Relaxed point defects in Ca11Al14O32 (C2)

Each is one defect in a periodic cell, named by the atoms that it adds and removes. Nearby atoms may have rearranged, and its site needn't be the most stable one. Unless it was free, the lattice is the bulk crystal's, which may come from another functional.

One O vacancy (Al14Ca11O31, charge +2), loosely relaxed in r2SCAN:
56
Lattice="0.0774 -5.9932 8.4852 0.0774 5.9932 8.4852 -8.4858 -5.9932 -0.0007" pbc="T T T"
Ca -3.055 -1.78 1.625
O -7.116 -5.808 1.847
O -3.171 -3.914 2.36
O -6.168 -3.525 2.882
Al -7.39 -4.715 3.163
O -2.659 0.362 3.48
Al -4.174 -0.181 4.173
Ca -4.314 -3.346 4.33
O -7.297 -5.379 4.78
Ca -7.365 -7.746 5.14
Ca -1.137 0.917 5.262
O -3.702 -1.278 5.467
O -2.274 -3.678 5.749
Al -2.327 -1.986 6.322
O -0.876 -1.053 6.32
Al -6.753 -4.812 6.383
O -5.409 -3.709 6.366
O -8.29 -4.213 7.056
Ca -5.331 -1.501 7.239
O -6.465 -6.29 7.306
O -3.708 -6.631 7.385
Al -5.208 -7.53 7.47
O -5.924 0.712 7.474
Ca -3.649 -4.392 7.635
Al -2.029 -6.773 7.675
O -3.105 -2.193 7.883
O -1.602 3.693 8.331
Ca -0.006 -0.32 8.454
Al -0.084 2.844 8.451
O -7.273 -1.951 8.635
O -5.177 -8.339 9.044
O -1.858 -5.589 9.147
Ca -4.936 1.284 9.523
Al -3.184 -1.715 9.561
O -4.827 -1.157 9.667
O -0.281 1.683 9.771
O -2.002 -0.46 9.901
Al -6.488 -1.502 10.2
Al -6.029 -7.951 10.547
O -7.489 -7.035 10.456
O -2.659 -3.076 10.483
Al -1.922 -4.629 10.687
Al -1.675 1.094 10.7
O -4.715 -7.28 11.477
O -6.877 -2.487 11.534
Ca -0.851 -1.727 11.54
Ca -7.163 -4.701 11.594
O -0.454 -4.069 11.564
O -0.94 0.58 12.232
O -5.368 -5.11 13.095
Al -0.852 1.21 13.872
O -7.735 -4.077 14.046
Al -6.001 -4.309 14.508
O -5.468 -2.671 14.702
O -0.874 -0.111 15.019
Ca -7.902 -5.631 16.755

One O vacancy (Al14Ca11O31), loosely relaxed in r2SCAN:
56
Lattice="0.0774 -5.9932 8.4852 0.0774 5.9932 8.4852 -8.4858 -5.9932 -0.0007" pbc="T T T"
Ca -3.066 -1.625 1.153
O -7.139 -5.811 1.896
O -6.161 -3.466 2.923
O -4.605 -1.233 2.919
Al -7.39 -4.674 3.194
O -2.754 0.709 3.86
Ca -4.19 -3.277 4.233
Al -4.205 -0.143 4.246
O -7.252 -5.376 4.789
Ca -7.4 -7.742 5.189
Ca -1.112 1.243 5.399
O -2.246 -3.474 5.577
O -3.786 -1.24 5.562
O -5.189 -3.858 6.332
Al -6.585 -4.878 6.358
Al -2.357 -1.894 6.37
O -0.927 -0.915 6.396
O -6.403 -6.416 7.202
O -8.046 -4.265 7.157
O -3.592 -7.036 7.344
Ca -5.336 -1.643 7.295
Al -5.21 -7.686 7.418
Ca -3.207 -4.71 7.53
O -6.278 0.53 7.5
O -3.053 -2.338 7.938
O -1.238 3.928 8.174
Ca -8.389 -6.308 8.489
Al 0.075 2.828 8.468
O -7.078 -2.083 8.776
O -5.301 -8.332 9.05
Ca -5.124 1.322 9.427
O -2.027 -5.417 9.494
Al -3.125 -1.683 9.567
O -4.745 -1.037 9.677
O -1.915 -0.427 9.775
O -0.276 1.73 9.78
Al -6.365 -1.459 10.284
Al -5.973 -7.873 10.618
O -7.42 -6.922 10.582
Al -1.733 1.134 10.587
O -3.138 2.141 10.602
O -2.659 -2.851 10.73
Al -2.029 -4.452 10.949
Ca -7.209 -4.644 11.601
O -0.429 -4.001 11.636
O -6.741 -2.442 11.621
Ca -0.893 -1.681 11.729
O -1.075 0.656 12.164
O -5.582 -5.306 13.131
Al -0.951 1.296 13.787
O -7.834 -4.054 13.907
Al -6.218 -4.486 14.539
O -5.586 -2.887 14.765
Al -1.927 -1.562 15.072
O -1.246 0.142 15.052
Ca 0.128 -0.022 16.937

One O vacancy (Al14Ca11O31, charge +1, atomic moments summing to 0.3 μB), loosely relaxed in r2SCAN:
56
Lattice="0.0774 -5.9932 8.4852 0.0774 5.9932 8.4852 -8.4858 -5.9932 -0.0007" pbc="T T T"
Ca -3.07 -1.626 1.214
O -7.146 -5.804 1.896
O -6.165 -3.459 2.934
O -4.61 -1.231 2.928
Al -7.39 -4.67 3.197
O -2.758 0.715 3.855
Ca -4.202 -3.281 4.247
Al -4.206 -0.143 4.253
O -7.249 -5.391 4.784
Ca -7.377 -7.75 5.171
Ca -1.085 1.106 5.378
O -2.259 -3.507 5.602
O -3.773 -1.239 5.564
O -5.199 -3.853 6.35
Al -6.591 -4.878 6.354
Al -2.357 -1.914 6.372
O -0.911 -0.96 6.388
O -8.075 -4.241 7.11
O -6.42 -6.407 7.215
O -3.631 -6.998 7.343
Ca -5.336 -1.625 7.293
Al -5.242 -7.681 7.438
O -6.277 0.546 7.511
Ca -3.237 -4.659 7.552
O -3.054 -2.335 7.943
O -1.285 3.864 8.134
Ca -8.397 -6.31 8.472
Al 0.075 2.818 8.458
O -7.115 -2.053 8.761
O -5.28 -8.335 9.06
Ca -5.114 1.32 9.44
O -2.002 -5.419 9.485
Al -3.133 -1.68 9.572
O -4.754 -1.04 9.671
O -1.911 -0.428 9.776
O -0.269 1.725 9.768
Al -6.375 -1.456 10.276
Al -5.968 -7.875 10.618
O -7.415 -6.925 10.551
Al -1.727 1.138 10.585
O -3.124 2.154 10.618
O -2.645 -2.843 10.735
Al -2.022 -4.45 10.945
Ca -7.182 -4.647 11.588
O -6.74 -2.452 11.604
Ca -0.846 -1.66 11.638
O -0.432 -3.987 11.672
O -1.066 0.638 12.159
O -5.581 -5.308 13.144
Al -0.942 1.301 13.771
O -7.83 -4.05 13.912
Al -6.212 -4.478 14.546
O -5.559 -2.881 14.763
O -1.218 0.093 15.002
Al -1.99 -1.467 15.197
Ca -8.319 -5.983 16.937
